Relaxed structures from a DFT study of these cases:
- bis(ethylcyclopentadienyl)ruthenium adsorbed on a full inhibitor layer of pentanenitrile (bound by BuCN → C5H8N* + ½ H2; 2.5 per nm²) on bare Ru(0001)
- the reaction Ru(EtCp)2 → C14H17Ru* + H* (by C-H scission; Ru(EtCp)2 = bis(ethylcyclopentadienyl)ruthenium) at a full inhibitor layer of pentanenitrile (bound by BuCN → C5H8N* + ½ H2; 2.5 per nm²) on bare Ru(0001)
- the reaction [C5H8N]* + Ru(EtCp)2 → EtCp* + [C5H8N]Ru(EtCp)* (Ru(EtCp)2 = bis(ethylcyclopentadienyl)ruthenium) at a full inhibitor layer of pentanenitrile (bound by BuCN → C5H8N* + ½ H2; 2.5 per nm²) on bare Ru(0001)
- bis(ethylcyclopentadienyl)ruthenium adsorbed on a full inhibitor layer of pentanenitrile (bound by BuCN → C5H8N* + ½ H2; 2.5 per nm²), less one molecule per cell, on bare Ru(0001)
- the reaction Ru(EtCp)2 → C14H17Ru* + H* (by C-H scission; Ru(EtCp)2 = bis(ethylcyclopentadienyl)ruthenium) at a full inhibitor layer of pentanenitrile (bound by BuCN → C5H8N* + ½ H2; 2.5 per nm²), less one molecule per cell, on bare Ru(0001)

They can include metastable forms and reference structures, such as a clean host or a free molecule. Learned potentials proposed many of the starting structures, and made any amorphous part.

A slab (C20H32N4Ru100), relaxed in r2SCAN+rVV10 with the first 50 atoms held:
156
Lattice="13.485 0 0 -6.7425 11.6784 0 0 0 25" pbc="T T F"
Ru 0 1.557 6
Ru 2.697 1.557 6
Ru 5.394 1.557 6
Ru 8.091 1.557 6
Ru 10.788 1.557 6
Ru -1.349 3.893 6
Ru 1.348 3.893 6
Ru 4.045 3.893 6
Ru 6.742 3.893 6
Ru 9.439 3.893 6
Ru -2.697 6.229 6
Ru 0 6.229 6
Ru 2.697 6.229 6
Ru 5.394 6.229 6
Ru 8.091 6.229 6
Ru -4.046 8.564 6
Ru -1.349 8.564 6
Ru 1.348 8.564 6
Ru 4.045 8.564 6
Ru 6.742 8.564 6
Ru -5.394 10.9 6
Ru -2.697 10.9 6
Ru 0 10.9 6
Ru 2.697 10.9 6
Ru 5.394 10.9 6
Ru 1.348 0.779 8.126
Ru 4.045 0.779 8.126
Ru 6.742 0.779 8.126
Ru 9.439 0.779 8.126
Ru 12.136 0.779 8.126
Ru 0 3.114 8.126
Ru 2.697 3.114 8.126
Ru 5.394 3.114 8.126
Ru 8.091 3.114 8.126
Ru 10.788 3.114 8.126
Ru -1.349 5.45 8.126
Ru 1.348 5.45 8.126
Ru 4.045 5.45 8.126
Ru 6.742 5.45 8.126
Ru 9.439 5.45 8.126
Ru -2.697 7.786 8.126
Ru 0 7.786 8.126
Ru 2.697 7.786 8.126
Ru 5.394 7.786 8.126
Ru 8.091 7.786 8.126
Ru -4.046 10.121 8.126
Ru -1.349 10.121 8.126
Ru 1.348 10.121 8.126
Ru 4.045 10.121 8.126
Ru 6.742 10.121 8.126
Ru -0.003 1.557 10.242
Ru 5.377 1.562 10.241
Ru 8.088 1.558 10.212
Ru 10.798 1.554 10.235
Ru 1.371 3.894 10.233
Ru 4.041 3.892 10.222
Ru 9.432 3.87 10.228
Ru -2.694 6.227 10.212
Ru -0.012 6.24 10.236
Ru 2.718 6.223 10.214
Ru 5.405 6.209 10.237
Ru 1.34 8.569 10.246
Ru 4.051 8.568 10.241
Ru 6.751 8.578 10.233
Ru 5.41 10.898 10.243
Ru 2.691 1.583 10.259
Ru -1.343 3.927 10.28
Ru 6.756 3.898 10.255
Ru 8.079 6.227 10.251
Ru -4.049 8.573 10.266
Ru -1.327 8.57 10.275
Ru -5.403 10.901 10.26
Ru -2.689 10.897 10.257
Ru -0.015 10.905 10.254
Ru 2.702 10.902 10.276
Ru 1.335 0.793 12.284
Ru 4.047 0.773 12.291
Ru 6.699 0.763 12.323
Ru 12.112 0.799 12.28
Ru -0.026 3.141 12.302
Ru 5.363 3.144 12.29
Ru 8.111 3.121 12.34
Ru 10.83 3.07 12.285
Ru 1.363 5.43 12.31
Ru 4 5.439 12.312
Ru 9.391 5.386 12.294
Ru 0.06 7.815 12.349
Ru 5.418 7.784 12.316
Ru -2.711 7.905 12.348
Ru -4.048 10.126 12.299
Ru 1.335 10.148 12.327
Ru 4.08 10.131 12.313
Ru 9.533 0.729 12.373
Ru 2.689 3.077 12.367
Ru 6.769 5.388 12.381
Ru 2.739 7.845 12.362
Ru 8.132 7.756 12.372
Ru -1.334 10.093 12.434
Ru 6.74 10.108 12.401
Ru -1.386 5.403 12.501
N -2.941 6.402 13.642
N 8.138 1.529 13.654
N 0.084 6.243 13.733
N 4.004 6.859 13.787
C 7.999 0.223 13.915
C 9.293 6.824 13.914
C 0.184 4.932 13.96
C 4.124 8.147 13.973
H 5.009 3.825 14.292
H 3.534 0.745 14.43
H 1.308 1.911 14.366
C 2.237 2.525 14.418
C 6.68 5.237 14.548
C 6.539 9.972 14.584
C -1.185 10.181 14.633
H 4.539 10.888 14.598
H 0.798 9.245 14.738
H 6.071 6.119 14.779
H 6.859 8.944 14.79
H -1.504 11.215 14.811
H 6.532 3.099 14.927
C 5.905 3.994 14.943
H -4.966 10.836 14.91
H -3.178 9.34 14.971
C 3.297 1.632 15.055
H 8.644 4.505 15.12
H 0.436 0.28 15.172
H 2.612 4.523 15.213
H -1.854 8.206 15.245
C 0.216 10.032 15.245
C 5.127 10.14 15.164
H 4.23 2.154 15.26
C 0.47 4.25 15.267
C 8.698 6.657 15.287
C 4.329 8.848 15.28
C -2.155 9.253 15.349
C -5.988 10.918 15.29
C 1.026 11.325 15.279
H -0.241 3.428 15.404
C 1.902 3.701 15.356
C 7.956 5.319 15.379
H 8.002 7.473 15.502
H 3.343 9.046 15.717
H 2 11.154 15.754
H 7.244 0.402 15.879
H 5.463 4.075 15.95
H 4.846 8.148 15.948
H 2.938 1.201 16.003
H 9.503 6.698 16.027
H 0.302 4.972 16.074
H 5.202 10.566 16.176
H 0.111 9.685 16.284
H 2.034 3.351 16.391
H 7.686 5.168 16.437
H -2.18 9.484 16.425
H -5.958 10.711 16.372

A slab (C29H42N3Ru101), relaxed in r2SCAN+rVV10 with the first 50 atoms held:
175
Lattice="13.485 0 0 -6.7425 11.6784 0 0 0 27.5" pbc="T T F"
Ru 0 1.557 6
Ru 2.697 1.557 6
Ru 5.394 1.557 6
Ru 8.091 1.557 6
Ru 10.788 1.557 6
Ru -1.349 3.893 6
Ru 1.348 3.893 6
Ru 4.045 3.893 6
Ru 6.742 3.893 6
Ru 9.439 3.893 6
Ru -2.697 6.229 6
Ru 0 6.229 6
Ru 2.697 6.229 6
Ru 5.394 6.229 6
Ru 8.091 6.229 6
Ru -4.046 8.564 6
Ru -1.349 8.564 6
Ru 1.348 8.564 6
Ru 4.045 8.564 6
Ru 6.742 8.564 6
Ru -5.394 10.9 6
Ru -2.697 10.9 6
Ru 0 10.9 6
Ru 2.697 10.9 6
Ru 5.394 10.9 6
Ru 1.348 0.779 8.126
Ru 4.045 0.779 8.126
Ru 6.742 0.779 8.126
Ru 9.439 0.779 8.126
Ru 12.136 0.779 8.126
Ru 0 3.114 8.126
Ru 2.697 3.114 8.126
Ru 5.394 3.114 8.126
Ru 8.091 3.114 8.126
Ru 10.788 3.114 8.126
Ru -1.349 5.45 8.126
Ru 1.348 5.45 8.126
Ru 4.045 5.45 8.126
Ru 6.742 5.45 8.126
Ru 9.439 5.45 8.126
Ru -2.697 7.786 8.126
Ru 0 7.786 8.126
Ru 2.697 7.786 8.126
Ru 5.394 7.786 8.126
Ru 8.091 7.786 8.126
Ru -4.046 10.121 8.126
Ru -1.349 10.121 8.126
Ru 1.348 10.121 8.126
Ru 4.045 10.121 8.126
Ru 6.742 10.121 8.126
Ru -0.005 1.556 10.224
Ru 10.799 1.565 10.22
Ru 4.045 3.878 10.211
Ru 6.74 3.883 10.241
Ru -0.008 6.222 10.224
Ru 2.737 6.226 10.211
Ru 8.09 6.232 10.242
Ru 1.333 8.543 10.232
Ru -4.054 8.575 10.243
Ru 4.047 8.568 10.247
Ru 6.748 8.587 10.217
Ru 2.69 1.571 10.26
Ru 5.399 1.552 10.262
Ru 8.088 1.559 10.251
Ru -1.352 3.903 10.272
Ru 1.375 3.895 10.254
Ru 9.421 3.887 10.256
Ru -2.711 6.229 10.269
Ru 5.393 6.223 10.253
Ru -1.34 8.573 10.271
Ru -5.403 10.903 10.262
Ru -2.682 10.892 10.265
Ru -0.011 10.892 10.254
Ru 2.699 10.898 10.267
Ru 5.411 10.903 10.253
Ru 1.32 0.796 12.294
Ru 4.055 0.771 12.298
Ru 9.424 0.772 12.337
Ru 12.115 0.81 12.274
Ru 5.372 3.142 12.281
Ru 10.746 3.11 12.314
Ru -0.021 3.175 12.335
Ru 1.411 5.418 12.315
Ru 4.067 5.429 12.348
Ru 6.762 5.449 12.283
Ru 9.416 5.461 12.298
Ru 5.393 7.749 12.335
Ru -2.759 7.794 12.307
Ru 0 7.758 12.334
Ru 8.061 7.768 12.275
Ru -4.078 10.11 12.278
Ru 1.342 10.097 12.328
Ru 4.059 10.174 12.312
Ru 6.766 0.751 12.385
Ru 2.679 3.027 12.376
Ru 8.059 3.154 12.357
Ru -1.478 5.394 12.368
Ru 2.726 7.811 12.352
Ru -1.395 10.047 12.433
Ru 6.695 10.099 12.404
N -0.069 6.059 13.644
C 0.203 4.753 13.889
N 3.364 6.497 13.925
N 8.247 0.678 13.975
C 4.161 7.55 13.982
C 1.031 11.122 14.067
H 11.126 3.32 14.33
H 4.151 10.317 14.343
H 3.645 0.687 14.353
H 1.248 1.75 14.361
C 2.18 2.368 14.37
H -2.601 7.721 14.403
H 5.691 3.685 14.534
C -1.629 9.711 14.575
C 6.336 9.875 14.552
H -3.73 9.091 14.689
H 0.173 8.493 14.788
H 6.833 8.925 14.793
H 6.809 5.974 14.888
C -2.724 8.717 14.912
H -1.941 10.696 14.948
H 10.645 0.762 14.977
C 3.286 1.533 14.987
C 4.879 9.765 15.009
H -5.396 11.082 15.039
H 13.3 0.279 15.149
Ru 8.451 2.384 15.073
H 8.527 5.829 15.119
H 4.132 2.169 15.224
H 2.695 4.316 15.156
C 4.335 8.363 15.233
C 10.674 2.969 15.27
C 6.397 3.352 15.293
C 1.923 3.555 15.313
C 0.55 4.215 15.251
C -0.324 9.341 15.276
C 7.038 10.989 15.322
C 0.639 10.509 15.379
H 5.853 1.229 15.638
C 10.477 1.599 15.644
H -0.212 3.49 15.56
H -1.763 5.521 15.63
C 7.567 5.658 15.62
H 3.361 8.403 15.737
H 1.581 10.187 15.844
H 2.958 1.04 15.917
C 6.442 2.086 15.921
C 7.374 4.204 15.906
H 5.015 7.817 15.901
H 4.758 10.329 15.946
H 0.523 5.044 15.966
H -2.714 8.428 15.977
H 0.227 11.278 16.039
H 2.043 3.194 16.347
H -0.551 9.001 16.3
H 10.176 5.666 16.382
H 6.995 10.796 16.407
C 10.985 3.714 16.457
C -2.326 5.191 16.511
H 7.586 7.584 16.611
C 7.986 3.442 16.944
C 7.47 6.529 16.871
C 7.416 2.133 16.963
C 10.674 1.538 17.065
H 6.506 6.401 17.368
C 11.005 2.807 17.535
H 7.666 1.338 17.648
H 8.757 3.791 17.611
H 8.251 6.276 17.592
H 10.577 0.645 17.669
H -1.523 6.793 17.723
C -1.685 5.715 17.788
H -0.72 5.239 17.971
H 11.167 3.072 18.571
H -2.317 5.526 18.659

A slab (C29H42N3Ru101), relaxed in r2SCAN+rVV10 with the first 50 atoms held:
175
Lattice="13.485 0 0 -6.7425 11.6784 0 0 0 27.5" pbc="T T F"
Ru 0 1.557 6
Ru 2.697 1.557 6
Ru 5.394 1.557 6
Ru 8.091 1.557 6
Ru 10.788 1.557 6
Ru -1.349 3.893 6
Ru 1.348 3.893 6
Ru 4.045 3.893 6
Ru 6.742 3.893 6
Ru 9.439 3.893 6
Ru -2.697 6.229 6
Ru 0 6.229 6
Ru 2.697 6.229 6
Ru 5.394 6.229 6
Ru 8.091 6.229 6
Ru -4.046 8.564 6
Ru -1.349 8.564 6
Ru 1.348 8.564 6
Ru 4.045 8.564 6
Ru 6.742 8.564 6
Ru -5.394 10.9 6
Ru -2.697 10.9 6
Ru 0 10.9 6
Ru 2.697 10.9 6
Ru 5.394 10.9 6
Ru 1.348 0.779 8.126
Ru 4.045 0.779 8.126
Ru 6.742 0.779 8.126
Ru 9.439 0.779 8.126
Ru 12.136 0.779 8.126
Ru 0 3.114 8.126
Ru 2.697 3.114 8.126
Ru 5.394 3.114 8.126
Ru 8.091 3.114 8.126
Ru 10.788 3.114 8.126
Ru -1.349 5.45 8.126
Ru 1.348 5.45 8.126
Ru 4.045 5.45 8.126
Ru 6.742 5.45 8.126
Ru 9.439 5.45 8.126
Ru -2.697 7.786 8.126
Ru 0 7.786 8.126
Ru 2.697 7.786 8.126
Ru 5.394 7.786 8.126
Ru 8.091 7.786 8.126
Ru -4.046 10.121 8.126
Ru -1.349 10.121 8.126
Ru 1.348 10.121 8.126
Ru 4.045 10.121 8.126
Ru 6.742 10.121 8.126
Ru 8.084 1.537 10.215
Ru -0.003 1.558 10.231
Ru 5.389 1.564 10.215
Ru 1.37 3.892 10.242
Ru 4.048 3.888 10.212
Ru 6.734 3.899 10.24
Ru 9.434 3.895 10.241
Ru -0.007 6.234 10.214
Ru 2.729 6.225 10.207
Ru 4.053 8.578 10.247
Ru -0.017 10.892 10.247
Ru 2.687 1.576 10.258
Ru 10.791 1.557 10.251
Ru -1.345 3.899 10.279
Ru -2.705 6.234 10.268
Ru 5.396 6.216 10.253
Ru 8.096 6.231 10.25
Ru 1.339 8.549 10.262
Ru -4.045 8.577 10.259
Ru -1.342 8.565 10.269
Ru 6.754 8.578 10.254
Ru -5.402 10.903 10.262
Ru -2.692 10.89 10.252
Ru 2.703 10.903 10.28
Ru 5.405 10.897 10.254
Ru 1.33 0.806 12.289
Ru 4.057 0.768 12.285
Ru 6.746 0.769 12.301
Ru 12.134 0.813 12.284
Ru 5.371 3.128 12.266
Ru 8.067 3.145 12.32
Ru 10.798 3.13 12.324
Ru 1.402 5.424 12.284
Ru 4.041 5.394 12.332
Ru 6.794 5.425 12.321
Ru 0.021 7.748 12.342
Ru -2.746 7.808 12.305
Ru 5.405 7.803 12.331
Ru 8.116 7.792 12.295
Ru -4.046 10.103 12.294
Ru 1.331 10.086 12.294
Ru 4.061 10.184 12.324
Ru 9.431 0.788 12.389
Ru 2.732 3.054 12.362
Ru 0.001 3.17 12.356
Ru -1.435 5.406 12.373
Ru 9.44 5.465 12.356
Ru 2.748 7.831 12.37
Ru -1.312 10.102 12.397
Ru 6.725 10.127 12.41
N -0.027 6.035 13.67
N 4.017 6.807 13.796
C 0.319 4.751 13.923
C 7.89 0.89 14
N 8.506 2.066 13.96
C 4.111 8.092 13.989
H 1.243 9.783 14.324
H 3.685 0.645 14.353
H 1.489 1.84 14.446
C 2.416 2.449 14.405
H 6.408 6.113 14.447
H 11.153 3.118 14.488
C -0.949 10.187 14.549
H 4.379 10.828 14.483
C 6.448 10.06 14.585
Ru 8.617 3.949 14.684
H 6.833 9.064 14.831
H -1.448 11.122 14.824
C 3.528 1.572 14.957
H 4.485 2.089 15.03
H 8.632 7.673 14.975
H -2.706 8.976 14.975
C 0.51 10.317 14.998
H -5.132 11.06 14.96
H 0.186 0.431 15.1
H 5.73 3.584 15.082
H 2.892 4.457 15.089
C 6.971 5.437 15.094
H -1.186 8.076 15.056
C 5.009 10.153 15.11
C 7.763 0.056 15.243
C 2.169 3.663 15.306
C 0.748 4.229 15.272
H -2.048 5.661 15.307
C 4.291 8.822 15.28
C -1.654 9.043 15.271
C -6.177 11.099 15.286
C 10.663 3.545 15.39
C 6.567 4.125 15.498
H 0.049 3.449 15.591
H 8.74 0.022 15.743
H 3.3 8.979 15.724
H 7.074 0.569 15.929
C -2.21 4.772 15.902
C 8.109 5.821 15.881
C 8.754 7.163 15.941
H 0.648 9.743 15.927
H 3.278 1.177 15.955
H 0.663 5.046 15.994
H 4.853 8.169 15.96
H -3.656 7.037 16.087
H 5.013 10.658 16.088
H 2.347 3.355 16.35
H -1.625 9.187 16.364
H -6.194 10.949 16.378
H 10.394 1.575 16.472
C 10.716 2.606 16.523
C 7.428 3.703 16.554
C 8.361 4.742 16.779
H 7.113 8.192 16.94
H 7.396 2.759 17.076
C 8.183 8.018 17.074
H -4.804 8.989 17.108
C -1.878 4.608 17.213
H 9.179 4.703 17.481
H -0.943 6.486 17.518
C 11.261 3.246 17.595
H 8.322 7.527 18.039
C -1.258 5.624 18.115
H 11.427 2.819 18.577
H -0.35 5.206 18.566
H -3.074 6.585 18.814
C -2.194 6.092 19.233
H -2.539 5.248 19.834
H -1.696 6.8 19.899

A slab (C15H24N3Ru100), relaxed in r2SCAN+rVV10 with the first 50 atoms held:
142
Lattice="13.485 0 0 -6.7425 11.6784 0 0 0 25" pbc="T T F"
Ru 0 1.557 6
Ru 2.697 1.557 6
Ru 5.394 1.557 6
Ru 8.091 1.557 6
Ru 10.788 1.557 6
Ru -1.349 3.893 6
Ru 1.348 3.893 6
Ru 4.045 3.893 6
Ru 6.742 3.893 6
Ru 9.439 3.893 6
Ru -2.697 6.229 6
Ru 0 6.229 6
Ru 2.697 6.229 6
Ru 5.394 6.229 6
Ru 8.091 6.229 6
Ru -4.046 8.564 6
Ru -1.349 8.564 6
Ru 1.348 8.564 6
Ru 4.045 8.564 6
Ru 6.742 8.564 6
Ru -5.394 10.9 6
Ru -2.697 10.9 6
Ru 0 10.9 6
Ru 2.697 10.9 6
Ru 5.394 10.9 6
Ru 1.348 0.779 8.126
Ru 4.045 0.779 8.126
Ru 6.742 0.779 8.126
Ru 9.439 0.779 8.126
Ru 12.136 0.779 8.126
Ru 0 3.114 8.126
Ru 2.697 3.114 8.126
Ru 5.394 3.114 8.126
Ru 8.091 3.114 8.126
Ru 10.788 3.114 8.126
Ru -1.349 5.45 8.126
Ru 1.348 5.45 8.126
Ru 4.045 5.45 8.126
Ru 6.742 5.45 8.126
Ru 9.439 5.45 8.126
Ru -2.697 7.786 8.126
Ru 0 7.786 8.126
Ru 2.697 7.786 8.126
Ru 5.394 7.786 8.126
Ru 8.091 7.786 8.126
Ru -4.046 10.121 8.126
Ru -1.349 10.121 8.126
Ru 1.348 10.121 8.126
Ru 4.045 10.121 8.126
Ru 6.742 10.121 8.126
Ru 0.003 1.559 10.236
Ru 5.374 1.565 10.214
Ru 8.092 1.565 10.205
Ru 1.366 3.896 10.243
Ru 4.04 3.89 10.231
Ru -0.002 6.243 10.213
Ru 2.726 6.233 10.213
Ru 5.401 6.207 10.242
Ru 1.338 8.565 10.249
Ru 4.049 8.569 10.24
Ru 6.757 8.579 10.246
Ru -0.014 10.901 10.246
Ru 5.407 10.896 10.247
Ru 2.685 1.575 10.262
Ru 10.788 1.561 10.252
Ru -1.345 3.906 10.272
Ru 6.753 3.889 10.277
Ru 9.428 3.892 10.261
Ru -2.703 6.232 10.268
Ru 8.09 6.227 10.251
Ru -4.047 8.572 10.25
Ru -1.338 8.569 10.27
Ru -5.4 10.901 10.258
Ru -2.689 10.898 10.252
Ru 2.699 10.901 10.28
Ru 1.341 0.794 12.297
Ru 4.057 0.771 12.277
Ru 6.683 0.76 12.302
Ru 12.115 0.812 12.281
Ru 5.373 3.146 12.288
Ru 10.821 3.12 12.3
Ru 1.386 5.433 12.292
Ru 4.039 5.435 12.342
Ru 6.801 5.427 12.303
Ru 9.432 5.441 12.308
Ru -2.744 7.801 12.305
Ru 0.033 7.789 12.344
Ru 5.443 7.773 12.33
Ru 8.092 7.761 12.29
Ru -4.047 10.129 12.284
Ru 1.326 10.144 12.334
Ru 4.072 10.145 12.32
Ru 9.53 0.722 12.382
Ru 2.715 3.099 12.376
Ru 8.078 3.134 12.386
Ru -0.011 3.155 12.35
Ru -1.45 5.401 12.385
Ru 2.743 7.854 12.384
Ru -1.349 10.087 12.403
Ru 6.742 10.123 12.389
N 8.136 1.485 13.646
N -0.041 6.124 13.662
N 4.022 6.874 13.789
C 7.885 0.192 13.914
C 0.174 4.815 13.898
C 4.186 8.162 13.972
C 2.635 2.857 14.54
H 4.369 1.524 14.63
C -1.32 10.017 14.581
C 6.623 10.074 14.57
H 4.598 10.907 14.63
H 1.973 1.995 14.708
H -3.185 8.87 14.685
H 4.776 3.239 14.832
H 7.05 9.097 14.837
H 0.696 9.22 14.806
H -1.814 10.962 14.847
H -4.945 11.102 14.817
H 0.378 0.486 14.9
H -1.714 7.891 14.884
C 4.015 2.475 15.059
H 2.587 4.953 15.136
C -2.168 8.865 15.107
C 0.546 4.238 15.238
C 5.213 10.162 15.171
C -5.984 11.166 15.163
C 4.443 8.849 15.279
C 0.058 9.999 15.253
C 0.813 11.328 15.273
H 0.029 3.284 15.382
C 2.062 4.018 15.358
H 6.96 0.414 15.791
H 3.475 9.025 15.764
H 1.747 11.216 15.838
H 4.997 8.142 15.907
H 0.203 4.924 16.019
H 4.018 2.343 16.153
H -2.286 8.913 16.2
H 5.29 10.564 16.193
H -0.076 9.695 16.303
H -5.966 11.115 16.264
H 2.258 3.799 16.42

A slab (C29H42N3Ru101), relaxed in r2SCAN+rVV10 with the first 50 atoms held:
175
Lattice="13.485 0 0 -6.7425 11.6784 0 0 0 27.5" pbc="T T F"
Ru 0 1.557 6
Ru 2.697 1.557 6
Ru 5.394 1.557 6
Ru 8.091 1.557 6
Ru 10.788 1.557 6
Ru -1.349 3.893 6
Ru 1.348 3.893 6
Ru 4.045 3.893 6
Ru 6.742 3.893 6
Ru 9.439 3.893 6
Ru -2.697 6.229 6
Ru 0 6.229 6
Ru 2.697 6.229 6
Ru 5.394 6.229 6
Ru 8.091 6.229 6
Ru -4.046 8.564 6
Ru -1.349 8.564 6
Ru 1.348 8.564 6
Ru 4.045 8.564 6
Ru 6.742 8.564 6
Ru -5.394 10.9 6
Ru -2.697 10.9 6
Ru 0 10.9 6
Ru 2.697 10.9 6
Ru 5.394 10.9 6
Ru 1.348 0.779 8.126
Ru 4.045 0.779 8.126
Ru 6.742 0.779 8.126
Ru 9.439 0.779 8.126
Ru 12.136 0.779 8.126
Ru 0 3.114 8.126
Ru 2.697 3.114 8.126
Ru 5.394 3.114 8.126
Ru 8.091 3.114 8.126
Ru 10.788 3.114 8.126
Ru -1.349 5.45 8.126
Ru 1.348 5.45 8.126
Ru 4.045 5.45 8.126
Ru 6.742 5.45 8.126
Ru 9.439 5.45 8.126
Ru -2.697 7.786 8.126
Ru 0 7.786 8.126
Ru 2.697 7.786 8.126
Ru 5.394 7.786 8.126
Ru 8.091 7.786 8.126
Ru -4.046 10.121 8.126
Ru -1.349 10.121 8.126
Ru 1.348 10.121 8.126
Ru 4.045 10.121 8.126
Ru 6.742 10.121 8.126
Ru -0.01 1.556 10.229
Ru 8.085 1.569 10.249
Ru 10.8 1.577 10.239
Ru 1.385 3.896 10.241
Ru 4.047 3.877 10.214
Ru 6.741 3.884 10.248
Ru -0.009 6.226 10.224
Ru 2.742 6.229 10.208
Ru 8.09 6.235 10.244
Ru 1.332 8.54 10.232
Ru -4.054 8.573 10.238
Ru 4.05 8.569 10.244
Ru 6.751 8.585 10.212
Ru -0.011 10.889 10.247
Ru 5.413 10.895 10.245
Ru 2.689 1.574 10.259
Ru 5.392 1.557 10.255
Ru -1.355 3.893 10.27
Ru 9.439 3.879 10.263
Ru -2.709 6.231 10.266
Ru 5.394 6.226 10.254
Ru -1.339 8.571 10.258
Ru -5.402 10.9 10.263
Ru -2.679 10.894 10.263
Ru 2.698 10.893 10.258
Ru 1.324 0.795 12.283
Ru 4.05 0.781 12.289
Ru 9.393 0.757 12.307
Ru 12.123 0.786 12.29
Ru 5.369 3.144 12.291
Ru 1.423 5.416 12.287
Ru 6.757 5.452 12.284
Ru 9.423 5.479 12.297
Ru -2.762 7.799 12.283
Ru -0.005 7.764 12.342
Ru 5.396 7.761 12.332
Ru 8.071 7.767 12.276
Ru -4.071 10.107 12.283
Ru 1.338 10.092 12.318
Ru 4.055 10.176 12.302
Ru 6.753 0.754 12.363
Ru 2.675 3.025 12.386
Ru -0.004 3.201 12.371
Ru 8.048 3.163 12.356
Ru -1.474 5.415 12.352
Ru 4.072 5.44 12.351
Ru 2.73 7.809 12.351
Ru -1.399 10.067 12.407
Ru 6.687 10.109 12.402
Ru 10.712 3.147 12.5
H -1.22 2.303 13.345
N -0.043 6.07 13.609
N 8.166 0.65 13.949
C 0.288 4.785 13.899
N 3.393 6.512 13.935
C 4.176 7.575 13.984
C 1.034 11.068 14.067
H 3.399 0.567 14.338
H 4.085 10.336 14.32
H 1.199 1.86 14.397
C 2.172 2.397 14.401
H -3.872 9.737 14.53
C 10.353 3.006 14.622
C -1.685 9.976 14.554
C 6.285 9.97 14.551
H 5.389 3.486 14.727
H 7.895 5.815 14.745
H -2.979 8.21 14.677
H 10.458 0.77 14.76
H -2.08 5.754 14.769
H -0.101 8.499 14.836
H 6.817 9.048 14.821
H -1.779 11.034 14.827
C 3.209 1.454 14.982
Ru 8.283 2.38 14.988
C -2.963 9.277 14.967
C 4.828 9.815 14.995
H -5.513 11.269 15.026
H 13.143 0.396 15.098
H 6.195 5.863 15.1
H 4.145 1.969 15.154
H 2.807 4.331 15.152
C 4.328 8.4 15.23
C 10.359 1.712 15.285
C 2.008 3.605 15.334
C 0.66 4.323 15.279
H 9.777 5.758 15.298
C -0.47 9.425 15.294
C 6.924 11.133 15.299
C 6.178 3.231 15.429
C 0.654 10.452 15.379
C 7.166 5.617 15.547
H -0.124 3.653 15.644
C -2.71 5.415 15.604
C 10.787 3.934 15.653
H 3.353 8.413 15.735
H 1.567 9.98 15.764
H 2.883 1.022 15.943
C 7.156 4.167 15.899
H 0.688 5.197 15.94
H 5.023 7.881 15.904
H 4.679 10.386 15.924
H 5.786 1.107 15.95
C 6.364 2.004 16.102
H -3.12 9.304 16.059
H 0.395 11.243 16.087
H -0.755 9.156 16.325
H 2.134 3.251 16.37
H 7.465 7.581 16.398
H 6.881 10.965 16.388
C 10.877 1.873 16.613
C 7.448 6.54 16.728
C 11.162 3.21 16.811
H -2.319 7.197 16.762
C 7.946 3.488 16.872
C -2.269 6.115 16.882
C 7.458 2.151 17.002
H -1.239 5.857 17.136
H 8.415 6.324 17.182
H 11.043 1.071 17.321
H 8.761 3.912 17.437
H 6.683 6.436 17.501
H 7.833 1.4 17.68
H -1.981 3.652 17.737
H -2.896 5.843 17.735
